Relaxed structures from a DFT study of an N vacancy near the interface of pseudomorphic Al0.25Ga0.75N on GaN(0001)

They can include metastable forms and reference structures, such as a clean host or a free molecule. Learned potentials proposed many of the starting structures, and made any amorphous part.

A periodic cell (Al20Ga140N159, charge -2, net moment 1 μB), relaxed in r2SCAN:
319
Lattice="12.7344 0 0 0 11.0283 0 0 0 25.7721" pbc="T T T"
N 3.051 7.436 0.591
N 12.679 7.372 0.647
N 9.532 1.836 0.672
N 3.183 1.876 0.682
N 6.354 1.857 0.717
N 12.717 1.86 0.712
N 1.586 4.606 0.707
N 7.949 4.596 0.716
N 11.132 4.602 0.713
N 6.293 7.331 0.705
N 9.512 7.358 0.711
N 4.761 10.12 0.71
N 7.923 10.098 0.729
N 11.112 10.118 0.71
N 1.554 10.159 0.696
N 4.767 4.674 0.761
Ga 4.763 0.93 1.349
Ga 11.127 0.93 1.342
Ga 1.59 0.96 1.345
Ga 9.541 3.671 1.346
Ga 11.114 6.446 1.342
Ga 1.539 6.459 1.304
Ga 3.142 9.23 1.318
Ga 12.714 9.201 1.33
Ga 7.942 0.916 1.352
Ga 3.204 3.719 1.382
Ga 6.349 3.7 1.372
Ga 12.732 3.694 1.354
Ga 7.91 6.437 1.355
Ga 6.329 9.149 1.383
Ga 9.526 9.191 1.358
Ga 4.587 6.558 1.475
N 4.791 0.9 3.3
N 7.967 0.856 3.304
N 11.157 0.915 3.295
N 1.62 0.965 3.297
N 6.443 3.61 3.303
N 9.592 3.642 3.297
N 0.037 3.683 3.301
N 3.302 3.766 3.334
N 1.557 6.438 3.255
N 8.024 6.396 3.292
N 11.158 6.431 3.293
N 6.332 9.041 3.335
N 0 9.203 3.283
N 3.157 9.241 3.264
N 9.554 9.175 3.305
Ga 3.279 7.313 3.659
Ga 0.015 1.848 3.932
Ga 6.387 1.802 3.94
Ga 9.554 1.805 3.935
Ga 3.234 1.89 3.935
Ga 1.648 4.614 3.92
Ga 8.005 4.564 3.934
Ga 11.172 4.591 3.928
Ga 9.567 7.338 3.937
Ga 0.012 7.362 3.924
Ga 7.925 10.027 3.937
Ga 1.593 10.135 3.921
Ga 4.78 10.068 3.922
Ga 11.141 10.106 3.93
Ga 5.003 4.761 4.012
Ga 6.31 7.062 4.008
N 3.247 7.318 5.752
N 0.016 1.83 5.888
N 3.201 1.827 5.889
N 6.388 1.815 5.898
N 9.567 1.822 5.891
N 1.616 4.584 5.879
N 7.987 4.576 5.899
N 11.165 4.585 5.886
N 0.027 7.347 5.879
N 9.579 7.337 5.896
N 1.607 10.098 5.877
N 4.795 10.097 5.882
N 7.974 10.09 5.893
N 11.155 10.099 5.887
N 4.804 4.553 5.973
N 6.411 7.343 5.968
Ga 1.613 0.906 6.513
Ga 4.789 0.902 6.52
Ga 7.976 0.897 6.523
Ga 11.161 0.908 6.521
Ga 6.4 3.649 6.548
Ga 0.027 3.673 6.516
Ga 3.203 3.661 6.527
Ga 9.576 3.662 6.524
Ga 1.649 6.435 6.462
Ga 4.8 6.414 6.522
Ga 7.993 6.413 6.546
Ga 11.174 6.423 6.519
Ga 3.207 9.145 6.461
Ga 0.018 9.182 6.513
Ga 6.383 9.176 6.527
Ga 9.565 9.175 6.525
N 1.618 6.429 8.442
N 3.197 9.169 8.445
N 1.607 0.908 8.473
N 4.788 0.908 8.48
N 7.976 0.906 8.483
N 11.159 0.909 8.479
N 0.018 3.668 8.478
N 3.192 3.663 8.491
N 6.394 3.659 8.507
N 9.572 3.664 8.483
N 4.786 6.425 8.489
N 7.985 6.416 8.502
N 11.164 6.423 8.478
N 0.013 9.182 8.472
N 6.381 9.186 8.491
N 9.566 9.179 8.486
Ga 0.018 1.828 9.109
Ga 3.196 1.827 9.111
Ga 6.382 1.819 9.12
Ga 9.567 1.826 9.113
Ga 1.61 4.596 9.102
Ga 4.789 4.584 9.107
Ga 7.983 4.581 9.128
Ga 11.16 4.586 9.113
Ga 0.027 7.341 9.094
Ga 3.198 7.342 9.108
Ga 6.383 7.342 9.106
Ga 9.573 7.341 9.12
Ga 1.611 10.095 9.095
Ga 4.782 10.095 9.102
Ga 7.971 10.099 9.119
Ga 11.16 10.1 9.112
N 0.01 1.83 11.07
N 3.192 1.831 11.069
N 6.376 1.824 11.08
N 9.56 1.831 11.071
N 1.602 4.595 11.067
N 4.783 4.589 11.073
N 7.974 4.588 11.085
N 11.15 4.59 11.073
N 0.013 7.345 11.057
N 3.191 7.345 11.07
N 6.378 7.345 11.069
N 9.564 7.344 11.079
N 1.6 10.103 11.061
N 4.782 10.102 11.068
N 7.967 10.104 11.079
N 11.155 10.105 11.072
Ga 1.602 0.911 11.703
Ga 4.78 0.91 11.707
Ga 7.97 0.913 11.712
Ga 11.151 0.914 11.707
Ga 0.011 3.672 11.693
Ga 3.191 3.67 11.702
Ga 6.374 3.668 11.698
Ga 9.563 3.667 11.713
Ga 1.599 6.43 11.706
Ga 4.786 6.428 11.703
Ga 7.967 6.429 11.709
Ga 11.158 6.429 11.706
Ga 0.011 9.181 11.7
Ga 3.19 9.184 11.695
Ga 6.373 9.182 11.704
Ga 9.561 9.185 11.699
N 0.004 3.674 13.645
N 6.37 3.673 13.649
N 3.186 9.188 13.646
N 9.554 9.188 13.65
N 1.625 0.934 13.668
N 4.747 0.934 13.672
N 7.994 0.935 13.675
N 11.114 0.935 13.672
N 3.186 3.638 13.669
N 9.555 3.637 13.676
N 1.563 6.449 13.671
N 4.809 6.449 13.67
N 7.931 6.449 13.674
N 11.178 6.449 13.671
N 0.004 9.151 13.667
N 6.369 9.152 13.671
Ga 0.003 1.837 14.283
Al 3.185 1.836 14.269
Ga 6.369 1.836 14.286
Al 9.553 1.836 14.275
Ga 1.594 4.593 14.283
Ga 4.778 4.593 14.283
Ga 7.961 4.593 14.285
Ga 11.147 4.593 14.285
Al 0.002 7.351 14.271
Ga 3.186 7.351 14.283
Al 6.369 7.351 14.271
Ga 9.554 7.351 14.285
Ga 1.594 10.107 14.283
Ga 4.777 10.107 14.284
Ga 7.961 10.107 14.285
Ga 11.145 10.107 14.284
N 3.18 1.84 16.165
N 9.547 1.84 16.17
N 6.364 1.876 16.245
N 12.73 1.876 16.242
N 1.556 4.579 16.242
N 4.803 4.579 16.242
N 7.924 4.579 16.245
N 11.169 4.579 16.244
N 3.179 7.391 16.243
N 6.363 7.354 16.167
N 9.546 7.39 16.244
N 12.73 7.354 16.166
N 1.619 10.094 16.242
N 4.74 10.094 16.244
N 7.986 10.094 16.245
N 11.107 10.093 16.243
Ga 1.594 0.927 16.844
Ga 4.765 0.926 16.846
Ga 7.96 0.925 16.849
Ga 11.132 0.925 16.847
Ga 3.18 3.671 16.844
Al 6.363 3.678 16.844
Ga 9.546 3.671 16.849
Al 12.729 3.678 16.841
Ga 1.581 6.439 16.844
Ga 4.777 6.439 16.845
Ga 7.948 6.438 16.847
Ga 11.143 6.439 16.846
Al 3.179 9.193 16.841
Ga 6.363 9.185 16.846
Al 9.545 9.192 16.843
Ga 12.729 9.186 16.844
N 6.358 3.682 18.735
N 12.723 3.681 18.732
N 3.174 9.199 18.732
N 9.539 9.195 18.735
N 1.616 0.948 18.801
N 4.734 0.947 18.804
N 7.981 0.944 18.807
N 11.098 0.944 18.805
N 3.175 3.643 18.8
N 9.539 3.643 18.807
N 1.546 6.458 18.802
N 4.798 6.458 18.802
N 7.914 6.457 18.805
N 11.162 6.458 18.803
N 6.358 9.157 18.802
N 12.722 9.159 18.8
Al 3.175 1.846 19.41
Al 9.539 1.844 19.412
Ga 6.357 1.853 19.416
Ga 12.724 1.851 19.41
Ga 1.577 4.595 19.406
Ga 4.771 4.598 19.41
Ga 7.941 4.598 19.416
Ga 11.137 4.597 19.41
Ga 3.172 7.366 19.405
Al 6.356 7.359 19.408
Ga 9.537 7.364 19.413
Al 12.72 7.359 19.402
Ga 1.585 10.116 19.404
Ga 4.762 10.114 19.407
Ga 7.953 10.112 19.414
Ga 11.124 10.112 19.41
N 9.533 1.846 21.299
N 3.172 1.852 21.297
N 6.349 7.362 21.293
N 12.709 7.364 21.286
N 6.353 1.89 21.373
N 12.718 1.886 21.365
N 1.545 4.579 21.359
N 4.794 4.587 21.363
N 7.908 4.586 21.374
N 11.159 4.584 21.366
N 3.163 7.404 21.359
N 9.527 7.399 21.369
N 1.604 10.108 21.356
N 4.732 10.104 21.36
N 7.973 10.099 21.37
N 11.088 10.099 21.366
Ga 1.585 0.94 21.975
Ga 4.754 0.935 21.98
Ga 7.948 0.93 21.983
Ga 11.12 0.932 21.976
Ga 3.174 3.682 21.982
Al 6.347 3.69 21.988
Ga 9.533 3.677 21.979
Al 12.719 3.686 21.974
Ga 1.558 6.442 21.954
Ga 4.763 6.448 21.97
Ga 7.927 6.448 21.986
Ga 11.127 6.446 21.972
Al 3.166 9.212 21.956
Ga 6.348 9.187 21.983
Al 9.53 9.199 21.979
Ga 12.716 9.194 21.967
N 3.161 9.233 23.832
N 7.972 0.945 23.936
N 1.614 0.968 23.926
N 4.723 0.956 23.932
N 11.09 0.95 23.929
N 9.531 3.643 23.931
N 3.177 3.659 23.936
N 6.339 3.698 23.879
N 12.716 3.689 23.862
N 1.51 6.456 23.893
N 4.774 6.475 23.914
N 7.886 6.466 23.941
N 11.144 6.464 23.922
N 6.342 9.15 23.936
N 9.524 9.201 23.868
N 12.713 9.166 23.918
Al 9.53 1.844 24.55
Ga 6.348 1.86 24.546
Ga 12.717 1.858 24.537
Ga 1.574 4.606 24.533
Ga 7.935 4.603 24.547
Ga 11.128 4.604 24.537
Ga 3.131 7.39 24.47
Ga 9.518 7.365 24.541
Al 12.703 7.365 24.53
Ga 1.574 10.132 24.525
Ga 4.753 10.12 24.537
Ga 11.115 10.116 24.536
Al 3.173 1.865 24.557
Ga 4.759 4.638 24.578
Al 6.317 7.353 24.578
Ga 7.932 10.109 24.552

A periodic cell (Al20Ga140N159, charge -1), relaxed in r2SCAN:
319
Lattice="12.7344 0 0 0 11.0283 0 0 0 25.7721" pbc="T T T"
N 3.051 7.436 0.592
N 9.532 1.836 0.675
N 3.183 1.875 0.685
N 6.353 1.857 0.719
N 12.717 1.86 0.714
N 1.586 4.605 0.709
N 7.95 4.596 0.718
N 11.132 4.602 0.715
N 6.293 7.331 0.707
N 9.512 7.358 0.714
N 12.679 7.372 0.65
N 4.761 10.12 0.713
N 7.923 10.098 0.733
N 11.112 10.118 0.713
N 1.554 10.158 0.699
N 4.767 4.673 0.761
Ga 11.127 0.929 1.343
Ga 1.59 0.96 1.347
Ga 9.541 3.67 1.347
Ga 11.114 6.446 1.343
Ga 1.538 6.459 1.304
Ga 3.142 9.23 1.319
Ga 12.714 9.201 1.331
Ga 4.763 0.93 1.351
Ga 7.942 0.916 1.353
Ga 3.204 3.719 1.383
Ga 6.35 3.701 1.372
Ga 12.732 3.694 1.355
Ga 7.911 6.437 1.356
Ga 6.329 9.148 1.384
Ga 9.526 9.19 1.359
Ga 4.586 6.556 1.469
N 4.791 0.9 3.303
N 7.966 0.856 3.307
N 11.157 0.915 3.298
N 1.621 0.965 3.3
N 6.441 3.613 3.306
N 9.592 3.641 3.3
N 0.037 3.683 3.304
N 3.303 3.767 3.337
N 1.556 6.437 3.257
N 8.025 6.396 3.295
N 11.159 6.431 3.296
N 6.332 9.04 3.338
N 0 9.204 3.287
N 3.158 9.237 3.267
N 9.554 9.175 3.308
Ga 3.277 7.309 3.657
Ga 0.015 1.848 3.933
Ga 6.386 1.803 3.94
Ga 9.554 1.805 3.936
Ga 3.235 1.891 3.936
Ga 1.648 4.614 3.921
Ga 8.005 4.565 3.935
Ga 11.172 4.591 3.929
Ga 9.567 7.338 3.938
Ga 0.012 7.362 3.925
Ga 7.925 10.027 3.938
Ga 1.595 10.134 3.921
Ga 4.78 10.068 3.923
Ga 11.141 10.106 3.93
Ga 5.003 4.763 4.016
Ga 6.314 7.062 4.013
N 3.247 7.318 5.756
N 0.017 1.83 5.891
N 3.201 1.828 5.892
N 6.389 1.816 5.901
N 9.567 1.822 5.894
N 1.617 4.585 5.882
N 7.988 4.576 5.901
N 11.166 4.585 5.888
N 0.027 7.347 5.882
N 9.579 7.337 5.899
N 1.607 10.099 5.879
N 4.795 10.097 5.884
N 7.975 10.091 5.896
N 11.156 10.099 5.889
N 4.804 4.554 5.977
N 6.412 7.344 5.973
Ga 1.613 0.907 6.513
Ga 4.789 0.902 6.52
Ga 7.976 0.897 6.523
Ga 11.161 0.908 6.521
Ga 6.4 3.65 6.549
Ga 0.027 3.673 6.516
Ga 3.204 3.662 6.528
Ga 9.576 3.662 6.524
Ga 1.65 6.436 6.463
Ga 4.801 6.416 6.523
Ga 7.994 6.413 6.547
Ga 11.174 6.423 6.52
Ga 3.207 9.145 6.461
Ga 0.018 9.182 6.513
Ga 6.383 9.177 6.529
Ga 9.565 9.175 6.525
N 1.618 6.43 8.444
N 3.197 9.17 8.447
N 1.607 0.908 8.475
N 4.787 0.908 8.482
N 7.976 0.906 8.485
N 11.159 0.909 8.481
N 0.018 3.669 8.479
N 3.192 3.663 8.492
N 6.393 3.659 8.508
N 9.572 3.664 8.485
N 4.786 6.426 8.492
N 7.986 6.417 8.505
N 11.164 6.423 8.48
N 0.013 9.182 8.473
N 6.381 9.187 8.494
N 9.566 9.18 8.488
Ga 0.018 1.829 9.108
Ga 3.196 1.828 9.111
Ga 6.382 1.819 9.12
Ga 9.567 1.827 9.113
Ga 1.61 4.596 9.102
Ga 4.789 4.585 9.107
Ga 7.983 4.581 9.128
Ga 11.161 4.587 9.112
Ga 0.027 7.342 9.094
Ga 3.198 7.343 9.108
Ga 6.383 7.343 9.106
Ga 9.573 7.341 9.12
Ga 1.611 10.095 9.094
Ga 4.782 10.095 9.102
Ga 7.972 10.099 9.119
Ga 11.16 10.1 9.111
N 0.01 1.83 11.07
N 3.192 1.831 11.069
N 6.376 1.825 11.079
N 9.561 1.831 11.07
N 1.603 4.595 11.066
N 4.783 4.589 11.073
N 7.974 4.588 11.085
N 11.151 4.59 11.073
N 0.013 7.346 11.057
N 3.192 7.345 11.07
N 6.379 7.346 11.069
N 9.565 7.344 11.079
N 1.601 10.103 11.06
N 4.782 10.102 11.068
N 7.968 10.104 11.079
N 11.156 10.105 11.072
Ga 1.602 0.912 11.703
Ga 4.78 0.911 11.707
Ga 7.97 0.913 11.712
Ga 11.152 0.914 11.707
Ga 0.012 3.672 11.693
Ga 3.192 3.67 11.702
Ga 6.375 3.668 11.697
Ga 9.563 3.667 11.712
Ga 1.6 6.43 11.706
Ga 4.786 6.428 11.703
Ga 7.967 6.429 11.709
Ga 11.158 6.429 11.705
Ga 0.012 9.182 11.7
Ga 3.191 9.184 11.694
Ga 6.373 9.182 11.704
Ga 9.561 9.185 11.699
N 0.004 3.674 13.644
N 6.37 3.673 13.648
N 3.185 9.188 13.645
N 9.554 9.188 13.648
N 1.625 0.934 13.666
N 4.747 0.934 13.67
N 7.994 0.935 13.674
N 11.115 0.935 13.67
N 3.185 3.638 13.667
N 9.555 3.637 13.674
N 1.563 6.449 13.669
N 4.809 6.449 13.668
N 7.931 6.449 13.672
N 11.178 6.449 13.669
N 0.003 9.152 13.665
N 6.369 9.153 13.669
Ga 0.003 1.837 14.283
Al 3.185 1.836 14.269
Ga 6.369 1.836 14.285
Al 9.554 1.836 14.275
Ga 1.594 4.593 14.282
Ga 4.777 4.593 14.282
Ga 7.961 4.593 14.285
Ga 11.147 4.594 14.284
Al 0.003 7.351 14.271
Ga 3.186 7.351 14.283
Al 6.369 7.351 14.27
Ga 9.554 7.351 14.284
Ga 1.594 10.107 14.282
Ga 4.777 10.107 14.284
Ga 7.961 10.107 14.285
Ga 11.145 10.107 14.283
N 3.18 1.84 16.163
N 9.547 1.84 16.169
N 6.364 1.876 16.243
N 12.73 1.876 16.24
N 1.557 4.579 16.24
N 4.803 4.579 16.24
N 7.925 4.579 16.242
N 11.169 4.579 16.242
N 3.18 7.391 16.24
N 6.364 7.354 16.165
N 9.547 7.39 16.242
N 12.73 7.354 16.165
N 1.619 10.094 16.24
N 4.741 10.094 16.241
N 7.986 10.094 16.242
N 11.107 10.094 16.241
Ga 1.594 0.927 16.845
Ga 4.765 0.926 16.847
Ga 7.96 0.925 16.85
Ga 11.132 0.925 16.848
Ga 3.18 3.671 16.844
Al 6.363 3.679 16.843
Ga 9.546 3.671 16.849
Al 12.729 3.678 16.841
Ga 1.581 6.439 16.845
Ga 4.777 6.439 16.845
Ga 7.948 6.438 16.847
Ga 11.143 6.439 16.846
Al 3.179 9.194 16.841
Ga 6.363 9.185 16.846
Al 9.546 9.193 16.843
Ga 12.729 9.186 16.844
N 6.358 3.682 18.734
N 12.723 3.681 18.731
N 3.174 9.199 18.731
N 9.539 9.196 18.734
N 1.616 0.948 18.8
N 4.734 0.946 18.802
N 7.981 0.944 18.806
N 11.098 0.944 18.803
N 3.175 3.644 18.799
N 9.539 3.643 18.805
N 1.546 6.457 18.8
N 4.798 6.458 18.8
N 7.914 6.457 18.803
N 11.162 6.457 18.801
N 6.358 9.158 18.801
N 12.722 9.159 18.799
Al 3.175 1.846 19.41
Al 9.539 1.844 19.413
Ga 6.357 1.853 19.417
Ga 12.724 1.851 19.411
Ga 1.577 4.595 19.407
Ga 4.771 4.598 19.41
Ga 7.941 4.598 19.417
Ga 11.137 4.597 19.411
Ga 3.172 7.366 19.406
Al 6.356 7.359 19.409
Ga 9.537 7.364 19.414
Al 12.72 7.36 19.403
Ga 1.585 10.116 19.404
Ga 4.762 10.114 19.408
Ga 7.953 10.112 19.415
Ga 11.124 10.112 19.411
N 9.534 1.846 21.3
N 3.172 1.851 21.297
N 6.35 7.362 21.293
N 12.709 7.364 21.286
N 6.353 1.889 21.373
N 12.718 1.886 21.365
N 1.545 4.579 21.358
N 4.794 4.587 21.363
N 7.909 4.586 21.373
N 11.159 4.584 21.366
N 3.163 7.404 21.359
N 9.528 7.399 21.369
N 1.603 10.108 21.356
N 4.732 10.104 21.36
N 7.973 10.099 21.37
N 11.089 10.099 21.366
Ga 1.585 0.939 21.976
Ga 4.754 0.934 21.981
Ga 7.948 0.93 21.984
Ga 11.12 0.932 21.978
Ga 3.174 3.682 21.983
Al 6.347 3.69 21.989
Ga 9.534 3.677 21.98
Al 12.719 3.686 21.975
Ga 1.558 6.442 21.955
Ga 4.763 6.448 21.971
Ga 7.927 6.448 21.987
Ga 11.127 6.446 21.973
Al 3.166 9.212 21.956
Ga 6.348 9.187 21.983
Al 9.53 9.199 21.98
Ga 12.717 9.194 21.969
N 3.161 9.234 23.833
N 7.972 0.945 23.937
N 1.613 0.967 23.928
N 4.723 0.956 23.933
N 11.09 0.95 23.93
N 9.531 3.643 23.933
N 3.177 3.659 23.936
N 6.339 3.697 23.88
N 12.715 3.688 23.864
N 1.51 6.456 23.894
N 4.773 6.475 23.915
N 7.886 6.466 23.941
N 11.143 6.463 23.923
N 6.342 9.151 23.937
N 9.524 9.201 23.87
N 12.713 9.166 23.919
Ga 6.348 1.86 24.547
Ga 12.717 1.858 24.539
Ga 1.574 4.606 24.534
Ga 7.935 4.603 24.548
Ga 11.128 4.604 24.538
Ga 3.131 7.39 24.471
Ga 9.518 7.365 24.542
Al 12.702 7.365 24.531
Ga 1.574 10.132 24.526
Ga 4.753 10.12 24.539
Ga 11.115 10.116 24.537
Al 9.53 1.844 24.551
Al 3.173 1.864 24.558
Ga 4.759 4.637 24.577
Al 6.317 7.353 24.578
Ga 7.932 10.109 24.554

A periodic cell (Al20Ga140N159, charge -1), relaxed in r2SCAN:
319
Lattice="12.7344 0 0 0 11.0283 0 0 0 25.7721" pbc="T T T"
N 3.17 1.787 0.648
N 4.776 4.442 0.591
N 0 1.827 0.715
N 6.378 1.789 0.694
N 9.549 1.825 0.669
N 1.59 4.585 0.709
N 7.956 4.585 0.71
N 11.143 4.582 0.718
N 0.014 7.329 0.69
N 6.313 7.299 0.708
N 9.534 7.33 0.737
N 1.595 10.075 0.714
N 4.772 10.086 0.71
N 7.956 10.075 0.714
N 11.14 10.092 0.721
N 3.236 7.3 0.757
Ga 1.593 0.892 1.343
Ga 4.768 0.899 1.332
Ga 7.966 0.891 1.343
Ga 11.136 0.913 1.344
Ga 3.173 3.621 1.305
Ga 6.375 3.626 1.317
Ga 9.545 3.665 1.344
Ga 0.004 3.671 1.355
Ga 1.627 6.427 1.383
Ga 7.909 6.427 1.382
Ga 11.147 6.426 1.356
Ga 6.352 9.148 1.353
Ga 0.002 9.166 1.35
Ga 3.195 9.155 1.365
Ga 9.546 9.172 1.362
Ga 4.778 6.211 1.465
N 1.578 0.934 3.295
N 4.772 0.949 3.284
N 7.974 0.934 3.295
N 11.139 0.935 3.3
N 3.156 3.649 3.257
N 0.005 3.71 3.305
N 6.393 3.65 3.266
N 9.545 3.707 3.298
N 1.712 6.487 3.337
N 7.832 6.486 3.337
N 11.143 6.46 3.311
N 9.55 9.198 3.31
N 12.732 9.196 3.303
N 3.17 9.269 3.3
N 6.377 9.265 3.292
Ga 4.775 4.705 3.658
Ga 3.18 1.85 3.926
Ga 6.368 1.848 3.923
Ga 0 1.865 3.928
Ga 9.548 1.866 3.931
Ga 1.623 4.632 3.922
Ga 7.928 4.632 3.921
Ga 11.141 4.619 3.934
Ga 0.05 7.361 3.941
Ga 9.497 7.36 3.937
Ga 1.581 10.129 3.938
Ga 7.965 10.129 3.937
Ga 11.142 10.117 3.936
Ga 4.775 10.152 3.929
Ga 3.441 7.455 4.013
Ga 6.106 7.453 4.015
N 4.774 4.669 5.756
N 3.185 1.867 5.884
N 6.364 1.867 5.883
N 9.552 1.863 5.889
N 12.731 1.862 5.887
N 1.589 4.622 5.883
N 7.96 4.622 5.882
N 11.141 4.616 5.892
N 9.55 7.373 5.894
N 12.732 7.374 5.896
N 1.587 10.141 5.898
N 4.775 10.142 5.897
N 7.961 10.141 5.898
N 11.142 10.13 5.894
N 3.163 7.395 5.974
N 6.386 7.395 5.975
Ga 4.774 0.95 6.519
Ga 11.142 0.941 6.519
Ga 1.592 0.951 6.52
Ga 7.956 0.951 6.52
Ga 0.004 3.701 6.516
Ga 3.209 3.727 6.463
Ga 6.339 3.727 6.463
Ga 9.544 3.701 6.516
Ga 1.588 6.457 6.528
Ga 4.774 6.465 6.523
Ga 7.961 6.457 6.528
Ga 11.141 6.456 6.516
Ga 0.001 9.212 6.525
Ga 3.18 9.231 6.547
Ga 6.368 9.231 6.547
Ga 9.547 9.211 6.525
N 3.191 3.704 8.445
N 6.357 3.703 8.448
N 1.59 0.943 8.48
N 4.774 0.944 8.479
N 7.958 0.943 8.48
N 11.142 0.937 8.479
N -0.001 3.695 8.48
N 9.549 3.695 8.477
N 1.584 6.449 8.492
N 4.774 6.448 8.491
N 7.965 6.449 8.492
N 11.141 6.453 8.479
N -0.001 9.21 8.485
N 3.183 9.222 8.506
N 6.365 9.222 8.503
N 9.549 9.209 8.487
Ga 3.184 1.869 9.096
Ga 6.365 1.868 9.098
Ga 9.55 1.858 9.108
Ga 12.732 1.857 9.11
Ga 1.599 4.611 9.102
Ga 4.773 4.615 9.108
Ga 7.952 4.611 9.102
Ga 11.14 4.615 9.108
Ga 3.181 7.37 9.107
Ga 6.367 7.371 9.104
Ga 9.551 7.368 9.117
Ga 12.732 7.369 9.114
Ga 1.587 10.135 9.119
Ga 4.775 10.139 9.126
Ga 7.959 10.134 9.119
Ga 11.142 10.128 9.114
N 12.732 1.848 11.071
N 3.182 1.855 11.058
N 6.367 1.852 11.063
N 9.551 1.851 11.066
N 1.595 4.606 11.067
N 4.772 4.607 11.07
N 7.958 4.606 11.067
N 11.139 4.609 11.07
N 3.182 7.363 11.072
N 6.367 7.366 11.067
N 9.551 7.363 11.077
N 12.732 7.365 11.071
N 1.586 10.126 11.078
N 4.777 10.128 11.083
N 7.958 10.126 11.078
N 11.144 10.123 11.074
Ga 1.593 0.935 11.705
Ga 4.772 0.938 11.704
Ga 7.958 0.935 11.705
Ga 11.14 0.932 11.707
Ga 0 3.689 11.692
Ga 3.183 3.687 11.706
Ga 6.365 3.688 11.695
Ga 9.549 3.687 11.704
Ga 1.59 6.444 11.703
Ga 4.776 6.447 11.702
Ga 7.955 6.444 11.703
Ga 11.143 6.445 11.709
Ga 3.181 9.203 11.696
Ga 6.367 9.201 11.707
Ga 9.55 9.203 11.699
Ga 12.732 9.201 11.71
N 6.366 3.681 13.645
N 12.733 3.681 13.643
N 3.181 9.195 13.646
N 9.55 9.195 13.648
N 1.622 0.943 13.668
N 4.743 0.944 13.668
N 7.988 0.943 13.668
N 11.11 0.942 13.67
N 3.182 3.645 13.669
N 9.549 3.645 13.667
N 1.559 6.455 13.668
N 4.805 6.456 13.667
N 7.927 6.455 13.668
N 11.172 6.456 13.671
N 6.367 9.159 13.67
N 12.732 9.159 13.672
Ga -0.001 1.843 14.283
Al 3.182 1.843 14.271
Ga 6.366 1.843 14.284
Al 9.55 1.843 14.271
Ga 1.59 4.599 14.283
Ga 4.774 4.6 14.282
Ga 7.958 4.599 14.283
Ga 11.141 4.599 14.283
Al -0.001 7.356 14.271
Ga 3.182 7.356 14.282
Al 6.366 7.356 14.269
Ga 9.549 7.356 14.284
Ga 1.591 10.114 14.284
Ga 4.774 10.114 14.281
Ga 7.958 10.114 14.284
Ga 11.141 10.113 14.286
N 3.182 1.835 16.166
N 9.55 1.835 16.165
N 6.367 1.87 16.241
N 12.732 1.871 16.24
N 1.558 4.574 16.24
N 4.805 4.574 16.24
N 7.927 4.574 16.24
N 11.172 4.575 16.241
N 6.366 7.349 16.164
N 12.732 7.35 16.166
N 3.182 7.385 16.239
N 9.55 7.385 16.241
N 1.621 10.088 16.241
N 4.743 10.088 16.238
N 7.989 10.088 16.241
N 11.11 10.088 16.244
Ga 1.595 0.918 16.845
Ga 4.768 0.917 16.844
Ga 7.965 0.918 16.846
Ga 11.135 0.919 16.847
Ga 3.181 3.666 16.844
Al 6.366 3.672 16.84
Ga 9.55 3.666 16.846
Al 12.732 3.672 16.841
Ga 1.584 6.434 16.845
Ga 4.78 6.434 16.844
Ga 7.952 6.434 16.845
Ga 11.147 6.434 16.848
Al 3.182 9.186 16.841
Ga 6.366 9.18 16.845
Al 9.549 9.186 16.844
Ga 12.733 9.179 16.849
N 6.367 3.665 18.73
N 12.731 3.666 18.731
N 3.182 9.18 18.731
N 9.55 9.179 18.735
N 1.621 0.925 18.8
N 4.741 0.924 18.798
N 7.993 0.925 18.801
N 11.108 0.927 18.803
N 3.18 3.627 18.799
N 9.551 3.627 18.801
N 1.556 6.444 18.8
N 4.807 6.442 18.799
N 7.926 6.444 18.8
N 11.174 6.443 18.804
N 6.366 9.141 18.801
N 12.732 9.141 18.805
Al 3.181 1.823 19.402
Ga 6.367 1.83 19.403
Al 9.55 1.827 19.409
Ga 12.732 1.834 19.411
Ga 1.582 4.583 19.407
Ga 4.779 4.58 19.405
Ga 7.954 4.583 19.407
Ga 11.147 4.582 19.413
Ga 3.182 7.348 19.409
Al 6.366 7.341 19.407
Ga 9.549 7.348 19.415
Al 12.733 7.341 19.413
Ga 1.597 10.093 19.413
Ga 4.768 10.091 19.412
Ga 7.963 10.093 19.413
Ga 11.135 10.095 19.414
N 3.18 1.812 21.284
N 9.55 1.822 21.295
N -0.001 7.335 21.301
N 6.367 7.333 21.292
N 6.368 1.851 21.354
N 12.732 1.86 21.365
N 1.551 4.564 21.359
N 4.807 4.554 21.358
N 7.929 4.564 21.358
N 11.173 4.562 21.368
N 3.182 7.371 21.362
N 9.549 7.372 21.371
N 1.624 10.068 21.369
N 4.741 10.066 21.367
N 7.99 10.068 21.369
N 11.108 10.073 21.37
Ga 1.595 0.901 21.973
Ga 4.767 0.901 21.967
Ga 7.966 0.902 21.973
Ga 11.134 0.906 21.978
Ga 3.172 3.644 21.954
Al 6.374 3.652 21.954
Ga 9.549 3.653 21.977
Al 12.732 3.661 21.976
Ga 1.587 6.422 21.983
Ga 4.781 6.418 21.97
Ga 7.947 6.422 21.983
Ga 11.148 6.422 21.986
Al 3.183 9.165 21.984
Ga 6.365 9.157 21.985
Al 9.549 9.17 21.983
Ga 12.732 9.163 21.983
N 6.389 3.638 23.831
N 1.619 0.908 23.922
N 4.739 0.912 23.916
N 7.998 0.909 23.923
N 11.107 0.918 23.931
N 3.159 3.598 23.893
N 9.551 3.617 23.928
N 12.73 3.658 23.865
N 1.564 6.437 23.937
N 4.809 6.414 23.914
N 7.914 6.436 23.937
N 11.176 6.437 23.941
N 6.363 9.113 23.939
N 12.731 9.125 23.935
N 3.185 9.153 23.875
N 9.55 9.164 23.872
Ga 0 1.823 24.538
Al 3.178 1.807 24.53
Ga 6.369 1.813 24.523
Al 9.548 1.818 24.546
Ga 4.778 4.534 24.469
Ga 1.588 4.575 24.535
Ga 7.952 4.574 24.536
Ga 11.145 4.574 24.543
Ga 1.597 10.077 24.541
Ga 4.769 10.081 24.54
Ga 7.959 10.078 24.541
Ga 11.137 10.086 24.543
Al 0.006 7.329 24.563
Ga 3.206 7.316 24.573
Al 6.343 7.311 24.577
Ga 9.541 7.333 24.556
